Relaxed structures from a DFT study of these cases:
- tetrakis(dimethylamido)hafnium adsorbed on a full inhibitor layer of benzaldehyde (bound by benzaldehyde → C7H5O* + ½ H2; 2.5 per nm²) on bare Ru(0001)
- the reaction Hf(NMe2)4 → C8H23HfN4* + H* (by C-H scission; Hf(NMe2)4 = tetrakis(dimethylamido)hafnium) at a full inhibitor layer of benzaldehyde (bound by benzaldehyde → C7H5O* + ½ H2; 2.5 per nm²) on bare Ru(0001)
- the reaction Hf(NMe2)4 → Hf(NMe2)3* + NMe2* (Hf(NMe2)4 = tetrakis(dimethylamido)hafnium) at a full inhibitor layer of benzaldehyde (bound by benzaldehyde → C7H5O* + ½ H2; 2.5 per nm²) on bare Ru(0001)
- the reaction [C7H5O]* + Hf(NMe2)4 → NMe2* + [C7H5O]Hf(NMe2)3* (Hf(NMe2)4 = tetrakis(dimethylamido)hafnium) at a full inhibitor layer of benzaldehyde (bound by benzaldehyde → C7H5O* + ½ H2; 2.5 per nm²) on bare Ru(0001)
- tetrakis(dimethylamido)hafnium adsorbed on a full inhibitor layer of benzaldehyde (bound by benzaldehyde → C7H5O* + ½ H2; 2.5 per nm²), less one molecule per cell, on bare Ru(0001)
- the reaction [C7H5O]* + Hf(NMe2)4 → NMe2* + [C7H5O]Hf(NMe2)3* (Hf(NMe2)4 = tetrakis(dimethylamido)hafnium) at a full inhibitor layer of benzaldehyde (bound by benzaldehyde → C7H5O* + ½ H2; 2.5 per nm²), less one molecule per cell, on bare Ru(0001)
- the reaction Hf(NMe2)4 → C8H23HfN4* + H* (by C-H scission; Hf(NMe2)4 = tetrakis(dimethylamido)hafnium) at a full inhibitor layer of benzaldehyde (bound by benzaldehyde → C7H5O* + ½ H2; 2.5 per nm²), less one molecule per cell, on bare Ru(0001)
- the reaction Hf(NMe2)4 → Hf(NMe2)3* + NMe2* (Hf(NMe2)4 = tetrakis(dimethylamido)hafnium) at a full inhibitor layer of benzaldehyde (bound by benzaldehyde → C7H5O* + ½ H2; 2.5 per nm²), less one molecule per cell, on bare Ru(0001)

They can include metastable forms and reference structures, such as a clean host or a free molecule. Learned potentials proposed many of the starting structures, and made any amorphous part.

A slab (C36H44HfN4O4Ru100), relaxed in r2SCAN+rVV10 with the first 50 atoms held:
189
Lattice="13.485 0 0 -6.7425 11.6784 0 0 0 30" pbc="T T F"
Ru 0 1.557 6
Ru 2.697 1.557 6
Ru 5.394 1.557 6
Ru 8.091 1.557 6
Ru 10.788 1.557 6
Ru -1.349 3.893 6
Ru 1.348 3.893 6
Ru 4.045 3.893 6
Ru 6.742 3.893 6
Ru 9.439 3.893 6
Ru -2.697 6.229 6
Ru 0 6.229 6
Ru 2.697 6.229 6
Ru 5.394 6.229 6
Ru 8.091 6.229 6
Ru -4.046 8.564 6
Ru -1.349 8.564 6
Ru 1.348 8.564 6
Ru 4.045 8.564 6
Ru 6.742 8.564 6
Ru -5.394 10.9 6
Ru -2.697 10.9 6
Ru 0 10.9 6
Ru 2.697 10.9 6
Ru 5.394 10.9 6
Ru 1.348 0.779 8.126
Ru 4.045 0.779 8.126
Ru 6.742 0.779 8.126
Ru 9.439 0.779 8.126
Ru 12.136 0.779 8.126
Ru 0 3.114 8.126
Ru 2.697 3.114 8.126
Ru 5.394 3.114 8.126
Ru 8.091 3.114 8.126
Ru 10.788 3.114 8.126
Ru -1.349 5.45 8.126
Ru 1.348 5.45 8.126
Ru 4.045 5.45 8.126
Ru 6.742 5.45 8.126
Ru 9.439 5.45 8.126
Ru -2.697 7.786 8.126
Ru 0 7.786 8.126
Ru 2.697 7.786 8.126
Ru 5.394 7.786 8.126
Ru 8.091 7.786 8.126
Ru -4.046 10.121 8.126
Ru -1.349 10.121 8.126
Ru 1.348 10.121 8.126
Ru 4.045 10.121 8.126
Ru 6.742 10.121 8.126
Ru -0.008 1.558 10.223
Ru 8.084 1.563 10.225
Ru 1.33 3.892 10.25
Ru 4.049 3.902 10.23
Ru 9.419 3.898 10.243
Ru -2.697 6.241 10.245
Ru 8.09 6.227 10.23
Ru -4.031 8.576 10.225
Ru -1.349 8.563 10.23
Ru 1.352 8.553 10.245
Ru 4.035 8.557 10.25
Ru 6.741 8.572 10.244
Ru -5.409 10.902 10.249
Ru -2.689 10.892 10.246
Ru -0.029 10.903 10.234
Ru 2.704 10.91 10.226
Ru 5.397 10.909 10.218
Ru 10.796 1.527 10.265
Ru 2.682 1.567 10.251
Ru 5.387 1.565 10.256
Ru -1.333 3.89 10.25
Ru 6.746 3.895 10.251
Ru 0.013 6.218 10.261
Ru 2.694 6.24 10.254
Ru 5.394 6.224 10.264
Ru 1.369 0.759 12.264
Ru 4.031 0.751 12.288
Ru 6.727 0.797 12.27
Ru 9.426 0.756 12.324
Ru 2.726 3.05 12.331
Ru 5.366 3.12 12.288
Ru 10.733 3.092 12.256
Ru -1.332 5.489 12.303
Ru 6.754 5.492 12.33
Ru 9.487 5.469 12.326
Ru -2.688 7.788 12.287
Ru -0.032 7.812 12.274
Ru 5.405 7.779 12.258
Ru -4.071 10.141 12.258
Ru 1.264 10.135 12.302
Ru 6.784 10.127 12.311
Ru 8.065 3.079 12.378
Ru 1.369 5.451 12.431
Ru 4.092 5.49 12.415
Ru 8.075 7.825 12.357
Ru 2.654 7.855 12.374
Ru -1.432 10.135 12.438
Ru 4.053 10.117 12.364
Ru 12.161 0.843 12.518
Ru -0.141 3.106 12.532
C 5.237 11.051 13.872
C 0.086 4.537 13.967
N -0.942 2.021 14.201
H 10.523 2.803 14.222
O 4.169 0.254 14.315
C 7.657 3.487 14.316
C -1.955 10.804 14.268
C 9.517 0.039 14.374
C 2.207 3.217 14.404
C 3.617 3.247 14.406
C 1.467 4.468 14.423
C 4.306 4.511 14.439
C 8.015 4.958 14.375
O -0.865 5.278 14.427
C 9.405 5.306 14.447
C 7.026 5.997 14.443
C -3.679 6.675 14.396
C 7.457 7.39 14.445
C 3.691 9.315 14.428
C 1.276 9.693 14.433
C 3.897 10.755 14.401
C 1.461 11.101 14.391
C 8.834 7.738 14.459
C 2.38 8.747 14.464
O 6.256 10.385 14.489
C 2.139 5.703 14.556
C 3.59 5.741 14.562
H 7.372 0.059 14.695
H 4.156 2.371 14.748
H -2.663 6.862 14.714
H 4.524 8.647 14.661
H 1.746 2.322 14.763
H 5.311 4.434 14.816
H 10.108 4.594 14.841
H 6.746 8.115 14.825
H -4.333 8.705 14.831
H 0.329 9.323 14.78
H 0.691 0.865 14.901
C 11.403 2.627 14.882
H 1.538 6.512 14.935
H 9.597 0.921 14.999
H 6.118 5.814 14.992
H 4.091 6.589 15.022
H -1.564 8.233 14.974
H 2.252 7.911 15.134
O 7.172 2.852 15.241
C -0.124 1.481 15.28
H -1.796 3.567 15.357
H -4.983 10.763 15.524
H 11.019 1.942 15.645
C -1.64 10.261 15.61
C -1.48 8.892 15.832
H 12.733 0.855 15.924
H 0.255 2.284 15.923
H 5.23 0.534 16.501
Hf 5.456 10.059 16.463
C -4.914 10.722 16.613
C -1.424 11.146 16.676
H -4.146 9.984 16.881
H 2.476 10.521 16.875
H 2.193 0.021 16.965
C -1.152 8.401 17.086
H -1.039 7.333 17.233
N 5.096 8.187 17.204
N 7.297 10.375 17.201
H 9.113 0.538 17.332
H 5.902 6.231 17.257
H 3.51 6.782 17.297
H 7.097 7.538 17.279
H 3.006 8.474 17.355
N 4.303 11.363 17.537
C 6.109 7.242 17.637
C 2.854 11.261 17.585
C 3.785 7.778 17.676
C -1.066 10.659 17.924
H 11.089 1.713 18.132
C -0.943 9.288 18.139
C 11.514 0.737 18.415
H 12.601 0.822 18.376
C 7.408 10.187 18.64
H 2.505 10.969 18.587
H 6.146 7.171 18.734
H -0.872 11.353 18.735
H 3.751 7.728 18.775
H -5.351 9.398 18.882
H -0.668 8.914 19.118
H 6.444 9.903 19.075
H -5.749 11.109 19.14
H 11.223 0.553 19.46

A slab (C36H44HfN4O4Ru100), relaxed in r2SCAN+rVV10 with the first 50 atoms held:
189
Lattice="13.485 0 0 -6.7425 11.6784 0 0 0 30" pbc="T T F"
Ru 0 1.557 6
Ru 2.697 1.557 6
Ru 5.394 1.557 6
Ru 8.091 1.557 6
Ru 10.788 1.557 6
Ru -1.349 3.893 6
Ru 1.348 3.893 6
Ru 4.045 3.893 6
Ru 6.742 3.893 6
Ru 9.439 3.893 6
Ru -2.697 6.229 6
Ru 0 6.229 6
Ru 2.697 6.229 6
Ru 5.394 6.229 6
Ru 8.091 6.229 6
Ru -4.046 8.564 6
Ru -1.349 8.564 6
Ru 1.348 8.564 6
Ru 4.045 8.564 6
Ru 6.742 8.564 6
Ru -5.394 10.9 6
Ru -2.697 10.9 6
Ru 0 10.9 6
Ru 2.697 10.9 6
Ru 5.394 10.9 6
Ru 1.348 0.779 8.126
Ru 4.045 0.779 8.126
Ru 6.742 0.779 8.126
Ru 9.439 0.779 8.126
Ru 12.136 0.779 8.126
Ru 0 3.114 8.126
Ru 2.697 3.114 8.126
Ru 5.394 3.114 8.126
Ru 8.091 3.114 8.126
Ru 10.788 3.114 8.126
Ru -1.349 5.45 8.126
Ru 1.348 5.45 8.126
Ru 4.045 5.45 8.126
Ru 6.742 5.45 8.126
Ru 9.439 5.45 8.126
Ru -2.697 7.786 8.126
Ru 0 7.786 8.126
Ru 2.697 7.786 8.126
Ru 5.394 7.786 8.126
Ru 8.091 7.786 8.126
Ru -4.046 10.121 8.126
Ru -1.349 10.121 8.126
Ru 1.348 10.121 8.126
Ru 4.045 10.121 8.126
Ru 6.742 10.121 8.126
Ru -0.013 1.559 10.231
Ru 8.075 1.564 10.227
Ru 1.334 3.89 10.244
Ru 4.052 3.896 10.228
Ru 6.747 3.897 10.248
Ru 9.43 3.894 10.242
Ru -2.696 6.24 10.237
Ru 0.011 6.214 10.243
Ru 2.705 6.233 10.236
Ru 8.091 6.227 10.226
Ru -4.033 8.582 10.225
Ru -1.347 8.565 10.222
Ru 1.348 8.56 10.236
Ru 4.034 8.574 10.245
Ru 6.739 8.576 10.243
Ru -2.688 10.895 10.247
Ru -0.017 10.894 10.238
Ru 2.693 10.907 10.249
Ru 5.382 10.908 10.234
Ru 10.807 1.527 10.287
Ru 2.684 1.568 10.255
Ru 5.392 1.556 10.257
Ru -1.33 3.883 10.256
Ru 5.402 6.225 10.26
Ru -5.416 10.903 10.254
Ru 1.359 0.769 12.267
Ru 4.032 0.753 12.296
Ru 6.735 0.8 12.279
Ru 9.402 0.794 12.34
Ru 2.741 3.065 12.343
Ru 5.381 3.103 12.284
Ru 10.748 3.1 12.271
Ru -1.324 5.488 12.291
Ru 6.765 5.504 12.332
Ru 9.498 5.463 12.314
Ru -2.694 7.781 12.277
Ru -0.044 7.807 12.254
Ru 2.687 7.79 12.261
Ru 5.404 7.791 12.253
Ru 8.08 7.832 12.348
Ru -4.073 10.14 12.261
Ru 6.769 10.118 12.32
Ru 8.082 3.098 12.374
Ru 1.393 5.484 12.4
Ru 4.111 5.488 12.396
Ru -1.436 10.123 12.419
Ru 1.289 10.06 12.397
Ru 3.994 10.097 12.43
Ru 12.182 0.84 12.573
Ru -0.111 3.113 12.575
C 5.192 10.978 13.899
C 0.102 4.647 13.957
C -2.148 10.675 14.229
O 3.988 0.134 14.306
N -0.759 1.98 14.274
C 7.671 3.562 14.308
C 8.285 0.217 14.43
C 9.689 0.395 14.435
C 3.598 3.329 14.427
C 2.194 3.376 14.41
C 1.486 4.648 14.411
C 4.336 4.566 14.424
C 8.066 5.011 14.363
C 9.458 5.35 14.434
O -0.868 5.386 14.391
C 7.07 6.038 14.445
C -3.636 6.724 14.375
C 8.867 7.774 14.448
C 3.814 10.893 14.435
H 10.886 3.016 14.487
C 3.663 5.827 14.522
C 2.209 5.873 14.508
C 7.492 7.429 14.456
C 1.818 9.42 14.493
C 3.26 9.545 14.458
C 1.002 10.579 14.499
O 6.139 10.248 14.55
H 7.653 1.047 14.745
H -2.625 6.93 14.699
H -1.213 8.177 14.725
H 0.914 0.749 14.762
H 4.097 2.437 14.788
H 1.681 2.514 14.77
H 5.337 4.464 14.803
H 10.161 4.641 14.841
H 6.783 8.158 14.826
H -4.297 8.747 14.798
H 3.857 8.693 14.788
H 10.057 1.289 14.896
H 1.698 6.746 14.89
H 1.372 8.512 14.874
H 0.005 10.484 14.866
H 6.171 5.833 15.002
H 4.197 6.663 14.967
C 11.732 2.665 15.097
C 0.108 1.315 15.242
O 7.11 2.986 15.234
C -1.889 10.033 15.547
H -1.319 3.536 15.593
C -1.377 8.735 15.646
H -5.157 10.547 15.738
H 13 0.613 15.837
H 11.342 1.992 15.868
H 0.517 2.028 15.968
Hf 5.216 10.011 16.476
H 4.412 0.146 16.643
C -1.983 10.801 16.718
C -5.137 10.409 16.82
H -0.634 7.179 16.911
C -1.015 8.194 16.869
H 2.304 10.786 16.917
H 5.242 6.129 17.14
H 2.935 6.897 17.065
N 4.637 8.155 17.115
H 2.574 8.626 17.144
H -4.435 9.597 17.052
H 9.139 0.817 17.328
H 6.559 7.309 17.27
N 7.03 10.114 17.327
H -4.727 11.324 17.273
C 3.266 7.855 17.492
C 5.529 7.102 17.566
N 4.214 11.425 17.564
C 2.764 11.496 17.608
C -1.604 10.269 17.941
C -1.13 8.962 18.025
H 11.213 1.749 18.198
H 12.631 0.704 18.399
C 11.542 0.729 18.454
H 3.156 7.781 18.584
H 2.382 11.273 18.616
H 5.5 6.992 18.661
C 7.061 9.844 18.755
H -1.67 10.879 18.835
H -0.837 8.551 18.984
H 7.697 8.977 18.982
H 6.057 9.634 19.138
H -6.028 10.704 19.314
H 11.247 0.555 19.5

A slab (C28H20O4Ru100), relaxed in r2SCAN+rVV10 with the first 50 atoms held:
152
Lattice="13.485 0 0 -6.7425 11.6784 0 0 0 27.5" pbc="T T F"
Ru 0 1.557 6
Ru 2.697 1.557 6
Ru 5.394 1.557 6
Ru 8.091 1.557 6
Ru 10.788 1.557 6
Ru -1.349 3.893 6
Ru 1.348 3.893 6
Ru 4.045 3.893 6
Ru 6.742 3.893 6
Ru 9.439 3.893 6
Ru -2.697 6.229 6
Ru 0 6.229 6
Ru 2.697 6.229 6
Ru 5.394 6.229 6
Ru 8.091 6.229 6
Ru -4.046 8.564 6
Ru -1.349 8.564 6
Ru 1.348 8.564 6
Ru 4.045 8.564 6
Ru 6.742 8.564 6
Ru -5.394 10.9 6
Ru -2.697 10.9 6
Ru 0 10.9 6
Ru 2.697 10.9 6
Ru 5.394 10.9 6
Ru 1.348 0.779 8.126
Ru 4.045 0.779 8.126
Ru 6.742 0.779 8.126
Ru 9.439 0.779 8.126
Ru 12.136 0.779 8.126
Ru 0 3.114 8.126
Ru 2.697 3.114 8.126
Ru 5.394 3.114 8.126
Ru 8.091 3.114 8.126
Ru 10.788 3.114 8.126
Ru -1.349 5.45 8.126
Ru 1.348 5.45 8.126
Ru 4.045 5.45 8.126
Ru 6.742 5.45 8.126
Ru 9.439 5.45 8.126
Ru -2.697 7.786 8.126
Ru 0 7.786 8.126
Ru 2.697 7.786 8.126
Ru 5.394 7.786 8.126
Ru 8.091 7.786 8.126
Ru -4.046 10.121 8.126
Ru -1.349 10.121 8.126
Ru 1.348 10.121 8.126
Ru 4.045 10.121 8.126
Ru 6.742 10.121 8.126
Ru 0.011 1.545 10.19
Ru 8.088 1.554 10.215
Ru 10.79 1.554 10.239
Ru -1.337 3.887 10.242
Ru 1.349 3.877 10.233
Ru 6.743 3.899 10.235
Ru 9.444 3.905 10.222
Ru -2.701 6.25 10.23
Ru -4.038 8.577 10.237
Ru -1.337 8.564 10.23
Ru 1.343 8.566 10.24
Ru 6.736 8.565 10.245
Ru -5.396 10.895 10.247
Ru 0 10.882 10.246
Ru 5.382 10.907 10.239
Ru 2.705 1.569 10.263
Ru 5.386 1.559 10.26
Ru 4.05 3.907 10.274
Ru 0.006 6.223 10.257
Ru 2.698 6.221 10.269
Ru 5.391 6.22 10.273
Ru 8.082 6.229 10.253
Ru 4.046 8.57 10.26
Ru -2.684 10.898 10.253
Ru 2.692 10.898 10.264
Ru 1.348 0.795 12.253
Ru 4.053 0.76 12.305
Ru 6.756 0.777 12.255
Ru 12.198 0.836 12.335
Ru -0.102 3.115 12.343
Ru 5.431 3.085 12.326
Ru 8.137 3.108 12.283
Ru 10.773 3.089 12.269
Ru -1.374 5.478 12.293
Ru 9.463 5.483 12.325
Ru -2.682 7.794 12.267
Ru -0.043 7.822 12.27
Ru 2.701 7.796 12.274
Ru 5.396 7.789 12.276
Ru -4.046 10.131 12.272
Ru 6.767 10.145 12.314
Ru 9.405 0.807 12.367
Ru 2.723 3.058 12.392
Ru 1.34 5.505 12.376
Ru 4.032 5.5 12.434
Ru 6.771 5.484 12.419
Ru 8.08 7.829 12.379
Ru -1.395 10.122 12.405
Ru 4.023 10.123 12.391
Ru 1.338 10.074 12.45
C 7.201 3.734 13.952
C -0.266 4.32 13.966
C 5.497 11.299 13.965
C -2.078 10.671 14.217
O 4.128 0.161 14.308
O 6.172 3.099 14.394
C 1.921 3.289 14.448
C 1.132 4.507 14.358
O -1.229 5.052 14.389
C 7.692 5.053 14.406
C 9.138 5.244 14.447
O 6.465 10.56 14.384
C 4.103 11.11 14.394
C 8.575 0.413 14.512
C 9.978 0.601 14.465
C 3.32 3.391 14.526
C 3.929 4.707 14.545
C 1.708 5.808 14.516
C 6.826 6.195 14.524
C 9.672 6.559 14.452
C 7.397 7.53 14.525
C 8.802 7.716 14.493
C 3.58 9.785 14.534
C 3.156 5.892 14.578
C 2.137 9.617 14.576
C 1.281 10.751 14.563
H -0.844 8.304 14.702
H 7.941 1.227 14.849
H 10.418 1.527 14.82
H 1.412 2.391 14.783
H 9.754 4.428 14.809
H -2.783 6.679 14.765
H 3.908 2.561 14.897
H 4.925 4.709 14.946
H 1.093 6.618 14.894
H 6.784 8.354 14.874
H -4.268 8.651 14.85
H 4.227 9 14.909
H 5.841 6.106 14.954
H 3.607 6.794 14.98
H 1.739 8.689 14.973
H 0.284 10.644 14.963
C -2.037 9.903 15.487
C -1.349 8.689 15.59
H -3.231 11.336 16.546
C -2.7 10.396 16.621
H -0.81 7.025 16.826
C -1.33 7.975 16.777
C -2.684 9.68 17.808
C -2.003 8.469 17.891
H -3.209 10.066 18.674
H -1.999 7.911 18.819

A slab (C29H39HfN4O3Ru100), relaxed in r2SCAN+rVV10 with the first 50 atoms held:
176
Lattice="13.485 0 0 -6.7425 11.6784 0 0 0 27.5" pbc="T T F"
Ru 0 1.557 6
Ru 2.697 1.557 6
Ru 5.394 1.557 6
Ru 8.091 1.557 6
Ru 10.788 1.557 6
Ru -1.349 3.893 6
Ru 1.348 3.893 6
Ru 4.045 3.893 6
Ru 6.742 3.893 6
Ru 9.439 3.893 6
Ru -2.697 6.229 6
Ru 0 6.229 6
Ru 2.697 6.229 6
Ru 5.394 6.229 6
Ru 8.091 6.229 6
Ru -4.046 8.564 6
Ru -1.349 8.564 6
Ru 1.348 8.564 6
Ru 4.045 8.564 6
Ru 6.742 8.564 6
Ru -5.394 10.9 6
Ru -2.697 10.9 6
Ru 0 10.9 6
Ru 2.697 10.9 6
Ru 5.394 10.9 6
Ru 1.348 0.779 8.126
Ru 4.045 0.779 8.126
Ru 6.742 0.779 8.126
Ru 9.439 0.779 8.126
Ru 12.136 0.779 8.126
Ru 0 3.114 8.126
Ru 2.697 3.114 8.126
Ru 5.394 3.114 8.126
Ru 8.091 3.114 8.126
Ru 10.788 3.114 8.126
Ru -1.349 5.45 8.126
Ru 1.348 5.45 8.126
Ru 4.045 5.45 8.126
Ru 6.742 5.45 8.126
Ru 9.439 5.45 8.126
Ru -2.697 7.786 8.126
Ru 0 7.786 8.126
Ru 2.697 7.786 8.126
Ru 5.394 7.786 8.126
Ru 8.091 7.786 8.126
Ru -4.046 10.121 8.126
Ru -1.349 10.121 8.126
Ru 1.348 10.121 8.126
Ru 4.045 10.121 8.126
Ru 6.742 10.121 8.126
Ru 0.011 1.553 10.221
Ru 8.079 1.553 10.218
Ru 10.781 1.562 10.241
Ru -1.347 3.897 10.245
Ru 1.35 3.895 10.218
Ru 6.749 3.889 10.24
Ru 9.446 3.899 10.243
Ru -2.685 6.238 10.237
Ru 5.389 6.234 10.242
Ru 8.092 6.23 10.239
Ru 1.346 8.561 10.242
Ru 6.733 8.573 10.248
Ru -5.386 10.894 10.25
Ru 5.388 10.91 10.237
Ru 2.702 1.553 10.252
Ru 5.389 1.56 10.255
Ru 4.056 3.893 10.253
Ru -0.001 6.223 10.252
Ru 2.702 6.228 10.262
Ru -4.041 8.562 10.259
Ru -1.347 8.561 10.258
Ru 4.043 8.575 10.255
Ru -2.695 10.899 10.265
Ru -0.002 10.89 10.251
Ru 2.692 10.9 10.258
Ru 4.073 0.736 12.287
Ru 1.388 0.76 12.297
Ru 6.722 0.758 12.276
Ru 12.161 0.804 12.311
Ru -0.018 3.07 12.303
Ru 2.738 3.093 12.342
Ru 5.412 3.079 12.326
Ru 8.122 3.09 12.329
Ru 10.774 3.108 12.295
Ru 1.363 5.468 12.309
Ru 4.036 5.481 12.288
Ru 9.432 5.457 12.318
Ru -2.664 7.808 12.309
Ru -0.039 7.795 12.298
Ru 2.716 7.782 12.277
Ru 5.374 7.754 12.293
Ru 8.069 7.84 12.349
Ru -1.382 10.114 12.298
Ru -4.007 10.156 12.294
Ru 6.766 10.159 12.313
Ru 9.408 0.808 12.361
Ru -1.384 5.467 12.424
Ru 6.736 5.46 12.365
Ru 1.327 10.08 12.411
Ru 4.014 10.124 12.395
C 7.096 3.745 13.968
C 5.391 11.285 13.962
C 1.379 2.357 14.388
C 0.133 3.081 14.428
O 5.984 3.211 14.37
C 0.166 4.518 14.358
C 2.634 4.473 14.432
C 7.501 5.095 14.383
C -1.141 5.232 14.367
C 1.409 5.238 14.442
C 8.914 5.469 14.415
C 9.232 6.865 14.436
O 6.378 10.555 14.373
C 4.003 11.091 14.406
C 8.467 0.395 14.502
C 9.871 0.579 14.474
C 2.633 3.046 14.498
C 6.473 6.09 14.488
C 6.837 7.484 14.469
C 8.211 7.87 14.507
C 2.022 9.604 14.54
C 3.467 9.768 14.525
C 1.162 10.739 14.52
H 1.352 1.297 14.662
H 3.548 4.98 14.736
H -3.242 7.147 14.734
H 7.837 1.216 14.832
H 10.294 1.507 14.845
H -0.744 2.597 14.841
H 5.489 5.807 14.84
H 6.114 8.238 14.768
H 3.51 2.531 14.873
H 9.613 4.789 14.881
H 1.412 6.227 14.888
H -0.726 8.414 14.947
H 1.625 8.665 14.909
H -5.022 8.863 14.856
H 4.085 8.967 14.913
H 0.144 10.636 14.874
O -1.767 5.434 15.42
H -2.96 9.47 15.528
C -0.641 8.279 16.056
H 0.044 7.439 16.224
H 9.09 3.315 16.363
H -0.158 9.185 16.454
C -2.777 9.179 16.58
N -1.913 8.033 16.669
H 10.784 3.236 16.88
H 1.197 4.016 17.127
H 7.716 5.237 17.076
H -3.739 8.978 17.057
H -2.337 10.065 17.068
H -0.466 3.414 17.154
C 9.782 3.546 17.195
N 9.759 4.945 17.548
Hf -2.061 6.153 17.545
C 0.266 3.996 17.719
C 8.427 5.379 17.905
H 9.485 2.901 18.037
N -0.23 5.319 17.997
H 1.684 6.197 18.208
H 8.429 6.438 18.176
H 0.488 3.44 18.644
H 8.032 4.816 18.766
C 0.729 6.095 18.752
H 0.35 7.101 18.95
H -1.682 8.906 19.069
N -2.495 7.001 19.394
H 0.96 5.634 19.725
C -2.129 8.315 19.869
H 10.174 5.216 20.143
H -3.001 8.868 20.255
C -3.054 6.221 20.479
H -1.405 8.26 20.699
H 9.52 6.687 20.888
H -2.343 6.129 21.315

A slab (C29H39HfN4O3Ru100), relaxed in r2SCAN+rVV10 with the first 50 atoms held:
176
Lattice="13.485 0 0 -6.7425 11.6784 0 0 0 27.5" pbc="T T F"
Ru 0 1.557 6
Ru 2.697 1.557 6
Ru 5.394 1.557 6
Ru 8.091 1.557 6
Ru 10.788 1.557 6
Ru -1.349 3.893 6
Ru 1.348 3.893 6
Ru 4.045 3.893 6
Ru 6.742 3.893 6
Ru 9.439 3.893 6
Ru -2.697 6.229 6
Ru 0 6.229 6
Ru 2.697 6.229 6
Ru 5.394 6.229 6
Ru 8.091 6.229 6
Ru -4.046 8.564 6
Ru -1.349 8.564 6
Ru 1.348 8.564 6
Ru 4.045 8.564 6
Ru 6.742 8.564 6
Ru -5.394 10.9 6
Ru -2.697 10.9 6
Ru 0 10.9 6
Ru 2.697 10.9 6
Ru 5.394 10.9 6
Ru 1.348 0.779 8.126
Ru 4.045 0.779 8.126
Ru 6.742 0.779 8.126
Ru 9.439 0.779 8.126
Ru 12.136 0.779 8.126
Ru 0 3.114 8.126
Ru 2.697 3.114 8.126
Ru 5.394 3.114 8.126
Ru 8.091 3.114 8.126
Ru 10.788 3.114 8.126
Ru -1.349 5.45 8.126
Ru 1.348 5.45 8.126
Ru 4.045 5.45 8.126
Ru 6.742 5.45 8.126
Ru 9.439 5.45 8.126
Ru -2.697 7.786 8.126
Ru 0 7.786 8.126
Ru 2.697 7.786 8.126
Ru 5.394 7.786 8.126
Ru 8.091 7.786 8.126
Ru -4.046 10.121 8.126
Ru -1.349 10.121 8.126
Ru 1.348 10.121 8.126
Ru 4.045 10.121 8.126
Ru 6.742 10.121 8.126
Ru 0.011 1.553 10.221
Ru 8.079 1.553 10.218
Ru 10.781 1.562 10.242
Ru -1.347 3.897 10.245
Ru 1.351 3.895 10.219
Ru 6.748 3.889 10.24
Ru 9.446 3.899 10.243
Ru -2.685 6.238 10.238
Ru 5.389 6.233 10.242
Ru 8.091 6.23 10.239
Ru 1.345 8.561 10.242
Ru 6.733 8.572 10.247
Ru -5.386 10.894 10.25
Ru 5.388 10.91 10.237
Ru 2.702 1.553 10.252
Ru 5.39 1.56 10.255
Ru 4.056 3.893 10.253
Ru -0.001 6.222 10.253
Ru 2.702 6.227 10.262
Ru -4.041 8.562 10.259
Ru -1.347 8.56 10.257
Ru 4.043 8.575 10.255
Ru -2.696 10.9 10.264
Ru -0.001 10.89 10.25
Ru 2.692 10.9 10.258
Ru 4.074 0.736 12.287
Ru 1.388 0.758 12.296
Ru 6.722 0.758 12.276
Ru 12.161 0.804 12.311
Ru -0.019 3.07 12.3
Ru 2.737 3.092 12.348
Ru 5.412 3.079 12.326
Ru 8.121 3.09 12.329
Ru 10.774 3.107 12.296
Ru 1.363 5.469 12.31
Ru 4.036 5.482 12.289
Ru 9.432 5.456 12.318
Ru -2.664 7.808 12.309
Ru -0.04 7.795 12.299
Ru 2.717 7.782 12.278
Ru 5.374 7.754 12.292
Ru 8.069 7.84 12.349
Ru -1.383 10.116 12.296
Ru -4.007 10.155 12.293
Ru 6.766 10.159 12.313
Ru 9.408 0.807 12.362
Ru -1.385 5.466 12.424
Ru 6.736 5.46 12.365
Ru 1.326 10.078 12.409
Ru 4.014 10.124 12.395
C 7.097 3.746 13.968
C 5.39 11.286 13.963
C 1.39 2.357 14.387
C 0.142 3.078 14.423
O 5.984 3.214 14.371
C 0.172 4.516 14.355
C 2.64 4.475 14.432
C 7.504 5.096 14.382
C -1.138 5.225 14.367
C 1.413 5.239 14.442
C 8.917 5.467 14.415
C 9.237 6.863 14.44
O 6.377 10.556 14.373
C 4.001 11.089 14.406
C 8.461 0.384 14.499
C 9.866 0.574 14.473
C 2.642 3.048 14.503
C 6.477 6.092 14.487
C 6.843 7.485 14.468
C 8.218 7.869 14.509
C 2.026 9.594 14.537
C 3.471 9.763 14.524
C 1.161 10.725 14.52
H 1.365 1.297 14.659
H 3.553 4.985 14.735
H -3.236 7.143 14.738
H 7.827 1.202 14.829
H 10.284 1.502 14.849
H -0.734 2.593 14.841
H 5.493 5.81 14.84
H 6.121 8.241 14.766
H 3.519 2.534 14.88
H 9.615 4.786 14.881
H 1.414 6.224 14.897
H 1.632 8.653 14.904
H -5.014 8.863 14.855
H 4.091 8.964 14.911
H 0.144 10.617 14.876
H -0.689 8.379 14.974
O -1.762 5.422 15.422
H -2.934 9.44 15.53
C -0.616 8.248 16.085
H 9.109 3.286 16.348
H 0.065 7.407 16.265
H -0.134 9.156 16.484
C -2.757 9.153 16.585
N -1.895 8.008 16.686
H 10.798 3.207 16.883
H -0.439 3.404 17.13
H 1.219 4.02 17.129
H 7.722 5.195 17.066
H -3.723 8.952 17.054
H -2.322 10.041 17.072
C 9.792 3.515 17.188
N 9.764 4.913 17.545
Hf -2.058 6.125 17.553
C 0.283 3.982 17.712
C 8.429 5.341 17.898
H 9.487 2.867 18.025
N -0.225 5.296 18.008
H 1.683 6.178 18.246
H 8.425 6.4 18.168
H 0.502 3.412 18.629
H 8.033 4.776 18.757
C 0.724 6.066 18.781
H 0.339 7.068 18.991
H -1.672 8.869 19.085
N -2.504 6.97 19.399
H 0.949 5.592 19.75
C -2.137 8.283 19.878
H 10.144 5.192 20.143
H -3.012 8.841 20.249
C -3.083 6.197 20.479
H -1.427 8.223 20.72
H 9.487 6.67 20.873
H -2.386 6.104 21.326
